Relaxed structures from a DFT study of these cases:
- (dimethylamino)dimethyl(octyl)silane adsorbed on amorphous SiO2 with 4.1 OH per nm²
- the reaction O-H* + SiMe2(nOct)(NMe2) → O-SiMe2(nOct)* + HNMe2 (SiMe2(nOct)(NMe2) = (dimethylamino)dimethyl(octyl)silane) on amorphous SiO2 with 4.1 OH per nm²

They can include metastable forms and reference structures, such as a clean host or a free molecule. Learned potentials proposed many of the starting structures, and made any amorphous part.

A slab (C12H53NO120Si59), relaxed in r2SCAN+rVV10 with the first 68 atoms held:
245
Lattice="16.9037 0 0 -0.0083 17.1644 0 0 0 32.5" pbc="T T F"
H 10.616 1.342 6
H 2.16 9.924 6
H 2.668 0.668 6.221
H 15.612 7.37 6.189
H 7.798 8.538 6.236
H 11.116 9.25 6.221
H 7.156 15.952 6.189
H 16.246 17.12 6.236
O 8.445 7.943 6.618
O 16.893 16.526 6.618
O 2.127 1.013 6.933
O 10.575 9.595 6.933
O 16.772 5.327 7.092
O 8.316 13.909 7.092
H 2.018 3.974 7.212
H 10.465 12.556 7.212
Si 10.798 1.414 7.449
Si 15.903 6.655 7.436
Si 2.342 9.997 7.449
Si 7.447 15.237 7.436
O 12.301 2.023 7.744
Si 9.534 8.569 7.654
O 3.845 10.606 7.744
Si 1.078 17.151 7.654
H 5.013 0.811 7.884
H 13.46 9.394 7.884
Si 1.007 4.649 8.027
Si 9.455 13.231 8.027
O 9.667 2.399 8.086
O 14.518 6.223 8.148
O 2.218 8.501 8.092
O 1.211 10.981 8.086
O 6.062 14.805 8.148
O 10.665 17.083 8.092
O 10.306 7.273 8.21
O 1.85 15.855 8.21
O 16.693 7.598 8.481
O 8.237 16.18 8.481
O 14.925 2.126 8.704
O 6.469 10.708 8.704
O 0.374 0.865 8.784
O 1.732 5.892 8.81
O 8.822 9.447 8.784
O 10.179 14.474 8.81
O 10.386 4.781 8.875
O 1.93 13.363 8.875
Si 13.327 1.973 9
O 0.263 3.551 8.951
Si 1.32 7.47 8.968
Si 4.871 10.555 9
O 8.71 12.133 8.951
Si 9.767 16.052 8.968
Si 16.445 2.143 9.301
Si 9.608 3.452 9.312
Si 10.824 6.255 9.346
Si 7.989 10.725 9.301
Si 1.152 12.034 9.312
Si 2.368 14.837 9.346
O 13.062 0.506 9.647
O 4.606 9.089 9.647
O 8.096 3.811 9.835
O 16.543 12.393 9.835
O 12.956 3.131 10.101
O 4.5 11.713 10.101
O 10.35 2.717 10.562
O 1.894 11.3 10.562
O 10.039 6.651 10.685
O 1.583 15.233 10.685
Si 5.169 0.865 9.329
Si 13.625 9.447 9.329
O 6.307 1.985 9.457
O 14.763 10.567 9.455
O 12.415 6.214 9.661
Si 14.006 6.522 9.67
O 3.958 14.794 9.66
Si 5.547 15.107 9.667
O 14.193 8.087 9.99
O 5.731 16.671 9.991
O 3.812 1.228 10.144
O 12.28 9.821 10.156
O 1.257 7.872 10.536
O 9.701 16.454 10.536
Si 6.996 2.899 10.564
Si 15.451 11.474 10.569
O 14.909 5.769 10.802
O 6.444 14.35 10.799
O 16.495 1.973 10.903
O 8.039 10.562 10.904
Si 13.203 0.093 11.213
O 5.809 3.774 11.246
Si 4.745 8.683 11.216
O 14.269 12.335 11.276
O 6.166 8.006 11.505
O 10.56 11.113 11.547
O 14.606 16.552 11.482
O 7.901 1.993 11.575
O 2.107 2.511 11.584
O 16.357 10.566 11.574
Si 3.274 1.39 11.666
Si 13.173 2.999 11.705
O 3.534 7.756 11.714
Si 11.715 9.982 11.668
Si 4.717 11.589 11.703
O 11.976 16.341 11.716
O 0.157 4.359 11.8
O 8.603 12.957 11.784
Si 9.46 2.366 11.908
Si 0.555 2.777 11.937
Si 1.011 10.936 11.911
Si 9.013 11.379 11.917
O 14.652 3.513 12.028
Si 15.524 4.869 12.009
Si 1.963 8.088 11.968
O 6.197 12.094 12.037
Si 7.064 13.455 12.004
Si 10.407 16.685 11.965
O 13.127 1.442 12.102
Si 10.056 7.349 12.142
O 4.653 10.033 12.104
Si 1.607 15.924 12.144
O 11.176 8.541 12.214
O 2.733 17.111 12.225
O 8.627 8.035 12.382
O 0.173 16.605 12.371
O 10.186 1.051 12.49
O 1.732 9.62 12.496
O 4.476 1.993 12.612
Si 5.191 3.466 12.719
O 12.184 3.765 12.731
O 12.885 10.586 12.652
Si 13.635 12.035 12.742
O 3.729 12.366 12.722
O 9.379 3.675 12.843
Si 7.092 7.885 12.823
Si 15.54 16.427 12.793
O 0.925 12.245 12.851
O 1.433 7.144 13.161
O 9.871 15.757 13.169
O 10.223 6.189 13.265
O 12.589 13.132 13.341
O 1.766 14.764 13.272
O 15.247 14.934 13.342
O 0.346 2.194 13.423
O 4.142 4.52 13.359
O 6.778 6.406 13.388
O 8.836 10.811 13.411
O 15.4 5.452 13.514
O 6.942 14.046 13.505
O 6.514 3.656 13.662
O 14.932 12.207 13.718
O 15.247 0.469 13.854
O 6.811 9.108 13.879
Si 9.683 4.815 13.952
Si 1.23 13.386 13.957
Si 12.207 3.681 14.384
Si 6.841 5.106 14.36
H 4.559 10.163 14.425
Si 3.757 12.256 14.373
Si 15.293 13.672 14.364
H 13.043 1.604 14.529
Si 16.113 1.717 14.471
Si 7.724 10.341 14.479
H 3.275 1.496 14.746
O 3.483 6.652 14.75
Si 1.936 7.163 14.722
Si 10.371 15.83 14.727
O 15.222 3.02 14.782
O 3.868 10.699 14.834
O 6.821 11.635 14.811
Si 12.556 13.828 14.829
O 11.917 15.297 14.755
O 12.311 2.129 14.874
O 10.806 4.234 14.938
Si 14.934 4.635 14.865
O 8.366 5.047 14.875
Si 4.099 5.168 14.882
O 2.359 12.809 14.94
Si 6.486 13.239 14.865
O 16.815 13.615 14.883
O 13.323 4.678 14.955
O 4.873 13.248 14.958
H 10.857 0.845 15.142
H 2.335 9.356 15.121
O 10.25 0.125 15.373
H 5.563 2.222 15.374
O 5.643 5.29 15.436
O 1.781 8.612 15.396
O 14.078 13.92 15.416
O 1.075 6.087 15.59
O 9.489 14.796 15.625
H 3.766 0.068 15.664
C 3.264 1.04 15.739
O 16.767 1.133 15.83
O 8.546 9.836 15.779
O 11.577 12.982 15.826
O 3.176 4.298 15.869
H 1.623 5.332 15.883
H 11.643 12.027 15.89
H 10.001 14.023 15.919
H 2.226 0.879 16.021
H 7.923 14.422 16.047
H 16.419 5.739 16.058
H 3.472 3.359 16.242
O 15.555 5.291 16.178
O 7.061 13.97 16.162
C 5.386 1.943 16.414
H 5.84 0.957 16.567
H -0.001 1.735 16.565
H 8.049 9.628 16.574
N 3.942 1.932 16.694
H 4.053 8.575 16.857
H 5.895 2.67 17.048
H 5.92 10.267 17.007
H 5.566 7.809 17.34
H 3.648 11.052 17.424
H 3.527 13.544 17.54
C 4.806 8.533 17.645
H 3.469 16.031 17.572
H 5.745 12.547 17.843
C 5.396 9.912 17.905
H 1.238 0.844 18.149
H 1.272 2.629 18.075
C 4.348 10.962 18.262
Si 3.553 1.743 18.423
H 5.513 14.931 18.365
H 4.318 8.144 18.541
C 3.952 13.471 18.548
C 1.691 1.745 18.566
C 4.958 12.325 18.572
C 3.682 16.009 18.647
H 6.145 9.859 18.705
H 5.377 0.187 18.825
H 3.936 4.162 18.797
C 4.58 14.808 18.927
C 4.314 0.173 19.102
H 3.755 10.613 19.115
H 2.712 15.872 19.138
H 3.113 13.25 19.219
C 4.261 3.238 19.282
H 5.352 3.234 19.301
H 5.456 12.289 19.549
H 1.4 1.797 19.618
H 4.858 14.799 19.988
H 4.311 0.225 20.198
H 3.921 3.269 20.319

A slab (C12H53NO120Si59), relaxed in r2SCAN+rVV10 with the first 68 atoms held:
245
Lattice="16.9037 0 0 -0.0083 17.1644 0 0 0 32.5" pbc="T T F"
H 10.616 1.342 6
H 2.16 9.924 6
H 2.668 0.668 6.221
H 15.612 7.37 6.189
H 7.798 8.538 6.236
H 11.116 9.25 6.221
H 7.156 15.952 6.189
H 16.246 17.12 6.236
O 8.445 7.943 6.618
O 16.893 16.526 6.618
O 2.127 1.013 6.933
O 10.575 9.595 6.933
O 16.772 5.327 7.092
O 8.316 13.909 7.092
H 2.018 3.974 7.212
H 10.465 12.556 7.212
Si 10.798 1.414 7.449
Si 15.903 6.655 7.436
Si 2.342 9.997 7.449
Si 7.447 15.237 7.436
O 12.301 2.023 7.744
Si 9.534 8.569 7.654
O 3.845 10.606 7.744
Si 1.078 17.151 7.654
H 5.013 0.811 7.884
H 13.46 9.394 7.884
Si 1.007 4.649 8.027
Si 9.455 13.231 8.027
O 9.667 2.399 8.086
O 14.518 6.223 8.148
O 2.218 8.501 8.092
O 1.211 10.981 8.086
O 6.062 14.805 8.148
O 10.665 17.083 8.092
O 10.306 7.273 8.21
O 1.85 15.855 8.21
O 16.693 7.598 8.481
O 8.237 16.18 8.481
O 14.925 2.126 8.704
O 6.469 10.708 8.704
O 0.374 0.865 8.784
O 1.732 5.892 8.81
O 8.822 9.447 8.784
O 10.179 14.474 8.81
O 10.386 4.781 8.875
O 1.93 13.363 8.875
Si 13.327 1.973 9
O 0.263 3.551 8.951
Si 1.32 7.47 8.968
Si 4.871 10.555 9
O 8.71 12.133 8.951
Si 9.767 16.052 8.968
Si 16.445 2.143 9.301
Si 9.608 3.452 9.312
Si 10.824 6.255 9.346
Si 7.989 10.725 9.301
Si 1.152 12.034 9.312
Si 2.368 14.837 9.346
O 13.062 0.506 9.647
O 4.606 9.089 9.647
O 8.096 3.811 9.835
O 16.543 12.393 9.835
O 12.956 3.131 10.101
O 4.5 11.713 10.101
O 10.35 2.717 10.562
O 1.894 11.3 10.562
O 10.039 6.651 10.685
O 1.583 15.233 10.685
Si 5.178 0.865 9.329
Si 13.613 9.451 9.331
O 6.313 1.989 9.455
O 14.743 10.576 9.467
O 12.414 6.214 9.66
Si 14.003 6.527 9.669
O 3.959 14.797 9.66
Si 5.55 15.105 9.671
O 14.187 8.092 9.989
O 5.738 16.67 9.989
O 12.254 9.808 10.147
O 3.831 1.238 10.154
O 1.253 7.873 10.536
O 9.705 16.453 10.537
Si 7.003 2.892 10.57
Si 15.445 11.484 10.572
O 14.897 5.775 10.808
O 6.448 14.35 10.807
O 16.49 1.982 10.903
O 8.04 10.552 10.902
Si 13.204 0.097 11.215
Si 4.745 8.672 11.21
O 5.824 3.754 11.28
O 14.273 12.364 11.27
O 2.11 2.529 11.545
O 6.157 7.963 11.471
O 14.615 16.577 11.5
O 7.909 1.98 11.571
O 16.352 10.574 11.576
O 10.554 11.101 11.587
Si 3.268 1.4 11.666
Si 13.172 3.001 11.704
O 3.527 7.755 11.716
Si 11.718 9.978 11.67
Si 4.719 11.578 11.705
O 11.982 16.339 11.713
O 0.154 4.378 11.772
O 8.603 12.942 11.795
Si 9.465 2.356 11.909
Si 0.564 2.801 11.911
Si 1.008 10.946 11.91
Si 9 11.361 11.935
O 14.646 3.52 12.044
Si 15.521 4.875 12.009
Si 1.958 8.101 11.966
O 6.199 12.089 12.029
Si 7.066 13.448 12.011
Si 10.412 16.675 11.969
O 13.124 1.446 12.104
Si 10.06 7.342 12.144
O 4.669 10.02 12.099
Si 1.606 15.931 12.141
O 11.181 8.536 12.23
O 2.726 17.121 12.214
O 8.622 8.011 12.378
O 0.178 16.624 12.375
O 10.191 1.043 12.494
O 1.733 9.631 12.491
O 4.439 2.002 12.65
O 12.92 10.582 12.614
Si 5.188 3.451 12.745
O 12.168 3.76 12.72
Si 13.643 12.047 12.737
O 3.734 12.345 12.734
O 9.368 3.669 12.842
Si 7.081 7.836 12.789
O 0.927 12.256 12.845
Si 15.549 16.454 12.812
O 1.419 7.172 13.168
O 9.884 15.738 13.167
O 4.139 4.544 13.347
O 10.233 6.181 13.268
O 6.777 6.347 13.339
O 1.77 14.772 13.266
O 0.378 2.241 13.406
O 8.787 10.773 13.419
O 12.602 13.12 13.363
O 15.257 14.963 13.36
O 15.419 5.449 13.519
O 6.948 14.022 13.519
O 6.484 3.621 13.724
O 14.956 12.221 13.698
O 6.767 9.049 13.838
O 15.271 0.503 13.881
Si 9.682 4.808 13.949
Si 1.239 13.395 13.953
Si 12.203 3.664 14.37
Si 6.84 5.089 14.366
Si 3.761 12.254 14.387
Si 15.307 13.683 14.359
H 13.02 1.581 14.46
Si 16.183 1.743 14.472
H 4.581 10.17 14.522
Si 7.655 10.275 14.465
Si 1.913 7.239 14.729
O 11.95 15.271 14.741
Si 10.397 15.77 14.725
O 15.272 3.027 14.825
Si 4.103 5.24 14.835
O 3.459 6.705 14.759
H 12.379 9.566 14.833
O 6.783 11.587 14.797
O 12.32 2.114 14.857
O 10.804 4.219 14.932
Si 14.942 4.634 14.869
O 13.328 4.657 14.93
O 8.366 5.053 14.872
O 3.853 10.7 14.869
O 2.362 12.816 14.938
Si 6.493 13.201 14.873
O 16.828 13.626 14.88
Si 12.572 13.792 14.875
H 10.841 10.424 14.958
O 4.882 13.242 14.964
H 2.393 9.416 15.147
H 10.843 0.784 15.168
H 14.812 10.242 15.208
O 10.252 0.053 15.398
O 5.627 5.333 15.422
O 1.783 8.698 15.377
O 14.115 13.914 15.43
H 14.414 8.541 15.498
C 11.548 9.786 15.498
O 1.025 6.205 15.622
O 9.544 14.689 15.595
O 0.131 1.23 15.75
H 11.034 8.848 15.738
O 3.125 4.394 15.833
O 8.304 9.627 15.795
H 3.212 3.442 15.921
H 1.536 5.435 15.92
O 11.662 12.932 15.882
H 10.099 13.948 15.905
C 14.729 9.471 15.977
H 8.632 2.227 16.059
H 16.349 5.825 16.073
H 7.977 14.323 16.053
O 15.495 5.36 16.179
H 11.954 11.986 16.203
O 7.12 13.866 16.179
H 15.736 9.305 16.371
H 8.741 10.201 16.427
H 16.58 0.798 16.474
N 12.033 10.481 16.699
H 7.115 2.757 16.794
C 8.123 2.392 17.011
H 13.298 6.932 17.083
H 10.821 2.579 17.34
H 12.242 4.657 17.333
H 10.181 11.281 17.322
H 8.969 4.329 17.357
H 11.73 7.635 17.413
Si 13.61 9.966 17.381
H 8.029 1.416 17.494
H 10.733 5.492 17.6
H 14.418 12.298 17.613
C 10.966 10.61 17.696
C 8.894 3.373 17.882
C 12.666 7.319 17.89
H 10.519 9.641 17.951
C 11.593 5.056 18.119
C 10.289 2.876 18.252
C 14.287 11.448 18.287
C 13.342 8.526 18.549
H 11.349 11.064 18.61
H 15.261 11.212 18.722
H 8.335 3.572 18.804
C 12.333 6.174 18.842
H 10.19 1.966 18.854
C 11.126 3.91 19.008
H 14.313 8.23 18.965
H 13.637 11.768 19.104
H 13.255 5.79 19.294
H 12.747 8.863 19.407
H 12.001 3.424 19.452
H 11.717 6.555 19.666
H 10.539 4.309 19.845

A slab (H24O120Si58), relaxed in r2SCAN+rVV10 with the first 68 atoms held:
202
Lattice="16.9037 0 0 -0.0083 17.1644 0 0 0 32.5" pbc="T T F"
H 10.616 1.342 6
H 2.16 9.924 6
H 2.668 0.668 6.221
H 15.612 7.37 6.189
H 7.798 8.538 6.236
H 11.116 9.25 6.221
H 7.156 15.952 6.189
H 16.246 17.12 6.236
O 8.445 7.943 6.618
O 16.893 16.526 6.618
O 2.127 1.013 6.933
O 10.575 9.595 6.933
O 16.772 5.327 7.092
O 8.316 13.909 7.092
H 2.018 3.974 7.212
H 10.465 12.556 7.212
Si 10.798 1.414 7.449
Si 15.903 6.655 7.436
Si 2.342 9.997 7.449
Si 7.447 15.237 7.436
O 12.301 2.023 7.744
Si 9.534 8.569 7.654
O 3.845 10.606 7.744
Si 1.078 17.151 7.654
H 5.013 0.811 7.884
H 13.46 9.394 7.884
Si 1.007 4.649 8.027
Si 9.455 13.231 8.027
O 9.667 2.399 8.086
O 14.518 6.223 8.148
O 2.218 8.501 8.092
O 1.211 10.981 8.086
O 6.062 14.805 8.148
O 10.665 17.083 8.092
O 10.306 7.273 8.21
O 1.85 15.855 8.21
O 16.693 7.598 8.481
O 8.237 16.18 8.481
O 14.925 2.126 8.704
O 6.469 10.708 8.704
O 0.374 0.865 8.784
O 1.732 5.892 8.81
O 8.822 9.447 8.784
O 10.179 14.474 8.81
O 10.386 4.781 8.875
O 1.93 13.363 8.875
Si 13.327 1.973 9
O 0.263 3.551 8.951
Si 1.32 7.47 8.968
Si 4.871 10.555 9
O 8.71 12.133 8.951
Si 9.767 16.052 8.968
Si 16.445 2.143 9.301
Si 9.608 3.452 9.312
Si 10.824 6.255 9.346
Si 7.989 10.725 9.301
Si 1.152 12.034 9.312
Si 2.368 14.837 9.346
O 13.062 0.506 9.647
O 4.606 9.089 9.647
O 8.096 3.811 9.835
O 16.543 12.393 9.835
O 12.956 3.131 10.101
O 4.5 11.713 10.101
O 10.35 2.717 10.562
O 1.894 11.3 10.562
O 10.039 6.651 10.685
O 1.583 15.233 10.685
Si 5.177 0.865 9.329
Si 13.625 9.448 9.329
O 6.314 1.987 9.455
O 14.761 10.569 9.455
O 12.415 6.215 9.66
Si 14.005 6.524 9.67
O 3.959 14.797 9.66
Si 5.549 15.106 9.67
O 14.194 8.088 9.988
O 5.739 16.67 9.989
O 3.832 1.236 10.157
O 12.279 9.818 10.158
O 1.255 7.872 10.536
O 9.703 16.454 10.536
Si 7.003 2.893 10.568
Si 15.45 11.475 10.569
O 14.899 5.773 10.811
O 6.443 14.354 10.81
O 16.493 1.977 10.902
O 8.037 10.559 10.902
Si 13.202 0.097 11.215
Si 4.746 8.679 11.215
O 5.819 3.755 11.273
O 14.267 12.337 11.274
O 2.111 2.527 11.549
O 6.161 7.987 11.5
O 10.559 11.11 11.549
O 14.609 16.569 11.499
O 7.908 1.986 11.575
O 16.356 10.568 11.575
Si 3.268 1.398 11.669
Si 13.173 3.003 11.705
O 3.531 7.757 11.714
Si 11.715 9.98 11.67
Si 4.717 11.585 11.705
O 11.979 16.339 11.715
O 0.156 4.373 11.776
O 8.604 12.955 11.777
Si 9.465 2.362 11.91
Si 0.563 2.796 11.913
Si 1.01 10.945 11.91
Si 9.011 11.378 11.913
O 14.653 3.512 12.033
Si 15.522 4.87 12.012
Si 1.962 8.1 11.966
O 6.197 12.094 12.034
Si 7.066 13.452 12.011
Si 10.409 16.682 11.966
O 13.121 1.446 12.103
Si 10.059 7.345 12.142
O 4.665 10.028 12.103
Si 1.603 15.928 12.142
O 11.177 8.538 12.217
O 2.722 17.12 12.218
O 8.627 8.028 12.374
O 0.17 16.61 12.373
O 10.193 1.049 12.49
O 1.738 9.632 12.489
O 4.44 2.004 12.651
Si 5.187 3.455 12.74
O 12.181 3.77 12.725
O 12.887 10.586 12.651
Si 13.635 12.037 12.741
O 3.726 12.353 12.725
O 9.374 3.671 12.847
Si 7.094 7.862 12.812
O 0.918 12.254 12.847
Si 15.542 16.442 12.811
O 1.427 7.174 13.171
O 9.875 15.755 13.171
O 4.14 4.548 13.342
O 10.219 6.185 13.268
O 12.589 13.131 13.344
O 1.763 14.768 13.268
O 0.376 2.224 13.404
O 6.79 6.372 13.364
O 8.824 10.806 13.404
O 15.239 14.952 13.361
O 15.418 5.433 13.524
O 6.962 14.017 13.523
O 6.486 3.633 13.712
O 14.934 12.214 13.714
O 15.268 0.485 13.882
O 6.813 9.071 13.881
Si 9.684 4.81 13.956
Si 1.229 13.392 13.956
Si 12.21 3.673 14.378
Si 6.843 5.095 14.366
Si 3.755 12.257 14.378
Si 15.291 13.676 14.366
H 13.032 1.595 14.473
Si 16.178 1.728 14.469
H 4.581 10.18 14.476
Si 7.721 10.314 14.47
Si 1.926 7.252 14.731
Si 10.374 15.833 14.731
O 15.249 3 14.807
Si 4.104 5.241 14.832
O 3.471 6.711 14.756
O 6.792 11.586 14.808
Si 12.553 13.824 14.834
O 11.919 15.293 14.759
O 12.315 2.117 14.852
O 10.812 4.231 14.937
Si 14.95 4.614 14.876
O 8.366 5.041 14.882
O 3.862 10.701 14.853
O 2.357 12.814 14.937
Si 6.493 13.2 14.876
O 16.814 13.623 14.883
O 13.337 4.653 14.953
O 4.881 13.238 14.952
H 10.873 0.849 15.133
H 2.423 9.431 15.132
O 10.264 0.131 15.367
O 5.627 5.33 15.422
O 1.811 8.716 15.366
O 14.077 13.915 15.422
O 1.039 6.229 15.633
O 9.487 14.808 15.631
O 0.126 1.223 15.75
O 3.124 4.397 15.828
O 8.572 9.813 15.753
O 11.575 12.978 15.83
H 3.199 3.444 15.91
H 1.544 5.455 15.932
H 11.65 12.025 15.907
H 9.991 14.032 15.928
H 16.374 5.805 16.069
H 7.918 14.39 16.069
O 15.549 5.293 16.187
O 7.092 13.88 16.186
H 16.566 0.868 16.51
H 8.109 9.566 16.554

A slab (H24O120Si58), relaxed in r2SCAN+rVV10 with the first 68 atoms held:
202
Lattice="16.9037 0 0 -0.0083 17.1644 0 0 0 32.5" pbc="T T F"
H 10.616 1.342 6
H 2.16 9.924 6
H 2.668 0.668 6.221
H 15.612 7.37 6.189
H 7.798 8.538 6.236
H 11.116 9.25 6.221
H 7.156 15.953 6.189
H 16.245 17.12 6.236
O 8.445 7.943 6.618
O 16.893 16.526 6.618
O 2.127 1.013 6.933
O 10.575 9.595 6.933
O 16.772 5.327 7.092
O 8.316 13.909 7.092
H 2.018 3.974 7.212
H 10.465 12.556 7.212
Si 10.798 1.415 7.449
Si 15.903 6.655 7.436
Si 2.342 9.997 7.449
Si 7.447 15.237 7.436
O 12.301 2.023 7.744
Si 9.534 8.569 7.654
O 3.845 10.605 7.744
Si 1.078 17.151 7.654
H 5.013 0.811 7.884
H 13.461 9.393 7.884
Si 1.007 4.649 8.027
Si 9.455 13.231 8.027
O 9.667 2.399 8.086
O 14.518 6.223 8.148
O 2.218 8.501 8.092
O 1.211 10.981 8.086
O 6.062 14.805 8.148
O 10.665 17.083 8.092
O 10.306 7.273 8.21
O 1.85 15.855 8.21
O 16.693 7.598 8.481
O 8.237 16.18 8.481
O 14.925 2.126 8.704
O 6.469 10.708 8.704
O 0.375 0.865 8.784
O 1.732 5.891 8.81
O 8.822 9.447 8.784
O 10.179 14.474 8.81
O 10.386 4.781 8.875
O 1.93 13.363 8.875
Si 13.327 1.973 9.001
O 0.263 3.551 8.951
Si 1.32 7.47 8.968
Si 4.871 10.555 9.001
O 8.71 12.133 8.951
Si 9.767 16.052 8.968
Si 16.445 2.143 9.301
Si 9.608 3.451 9.312
Si 10.825 6.255 9.347
Si 7.989 10.725 9.301
Si 1.152 12.034 9.312
Si 2.369 14.837 9.347
O 13.062 0.506 9.647
O 4.605 9.089 9.647
O 8.096 3.811 9.835
O 16.543 12.393 9.835
O 12.956 3.131 10.101
O 4.5 11.713 10.101
O 10.351 2.717 10.562
O 1.894 11.3 10.562
O 10.039 6.651 10.685
O 1.583 15.233 10.685
Si 5.177 0.865 9.329
Si 13.625 9.447 9.329
O 6.315 1.985 9.454
O 14.763 10.568 9.453
O 12.415 6.214 9.66
Si 14.006 6.524 9.67
O 3.959 14.796 9.66
Si 5.55 15.106 9.67
O 14.194 8.088 9.988
O 5.738 16.67 9.988
O 3.832 1.236 10.157
O 12.28 9.818 10.158
O 1.255 7.872 10.536
O 9.703 16.454 10.536
Si 7.002 2.892 10.567
Si 15.45 11.474 10.567
O 14.901 5.772 10.809
O 6.444 14.354 10.809
O 16.492 1.977 10.902
O 8.037 10.559 10.902
Si 13.202 0.098 11.215
Si 4.746 8.68 11.215
O 5.818 3.754 11.27
O 14.266 12.336 11.271
O 2.11 2.526 11.549
O 6.162 7.989 11.503
O 10.558 11.108 11.548
O 14.609 16.571 11.502
O 7.908 1.985 11.574
O 16.356 10.567 11.574
Si 3.268 1.397 11.669
Si 13.173 3.003 11.705
O 3.531 7.757 11.715
Si 11.716 9.979 11.669
Si 4.717 11.585 11.705
O 11.979 16.34 11.715
O 0.156 4.372 11.777
O 8.604 12.955 11.778
Si 9.465 2.363 11.91
Si 0.563 2.795 11.914
Si 1.009 10.944 11.91
Si 9.011 11.377 11.913
O 14.652 3.513 12.034
Si 15.523 4.871 12.011
Si 1.962 8.1 11.966
O 6.196 12.095 12.034
Si 7.067 13.453 12.011
Si 10.41 16.682 11.966
O 13.121 1.446 12.104
Si 10.058 7.345 12.143
O 4.665 10.029 12.104
Si 1.602 15.927 12.143
O 11.178 8.537 12.218
O 2.722 17.119 12.218
O 8.627 8.028 12.375
O 0.171 16.611 12.374
O 10.194 1.05 12.49
O 1.738 9.632 12.489
O 4.439 2.004 12.65
Si 5.186 3.456 12.737
O 12.18 3.77 12.725
O 12.887 10.586 12.651
Si 13.634 12.037 12.738
O 3.725 12.353 12.725
O 9.373 3.671 12.846
Si 7.095 7.864 12.815
O 0.917 12.253 12.846
Si 15.543 16.445 12.814
O 1.427 7.174 13.171
O 9.875 15.756 13.171
O 4.139 4.549 13.339
O 10.218 6.185 13.268
O 12.586 13.131 13.34
O 1.762 14.767 13.268
O 0.376 2.223 13.404
O 6.788 6.375 13.367
O 8.824 10.805 13.404
O 15.237 14.956 13.365
O 15.417 5.438 13.522
O 6.961 14.02 13.522
O 6.486 3.634 13.71
O 14.933 12.215 13.711
O 15.271 0.489 13.885
O 6.816 9.073 13.884
Si 9.682 4.809 13.956
Si 1.227 13.391 13.956
Si 12.21 3.675 14.377
Si 6.841 5.095 14.367
Si 3.754 12.257 14.377
Si 15.289 13.677 14.367
H 13.037 1.598 14.477
Si 16.177 1.735 14.472
H 4.58 10.179 14.475
Si 7.721 10.318 14.472
Si 1.925 7.251 14.731
Si 10.374 15.834 14.731
O 15.246 3.007 14.806
Si 4.102 5.239 14.83
O 3.47 6.709 14.759
O 6.792 11.59 14.808
Si 12.55 13.822 14.83
O 11.918 15.292 14.759
O 12.319 2.12 14.854
O 10.81 4.23 14.937
Si 14.946 4.622 14.875
O 8.364 5.039 14.882
O 3.863 10.702 14.853
O 2.355 12.813 14.937
Si 6.491 13.204 14.875
O 16.812 13.621 14.882
O 13.334 4.659 14.95
O 4.879 13.241 14.951
H 10.873 0.85 15.13
H 2.417 9.431 15.131
O 10.266 0.133 15.368
O 5.624 5.325 15.421
O 1.81 8.714 15.368
O 14.073 13.91 15.421
O 1.037 6.227 15.632
O 9.486 14.81 15.632
O 0.121 1.24 15.759
O 3.119 4.391 15.822
O 8.569 9.823 15.76
O 11.569 12.974 15.822
H 3.19 3.437 15.892
H 1.54 5.449 15.924
H 11.633 12.019 15.884
H 9.989 14.033 15.925
H 16.372 5.81 16.069
H 7.915 14.394 16.069
O 15.545 5.301 16.185
O 7.088 13.885 16.186
H 16.561 1.026 16.57
H 8.108 9.64 16.579
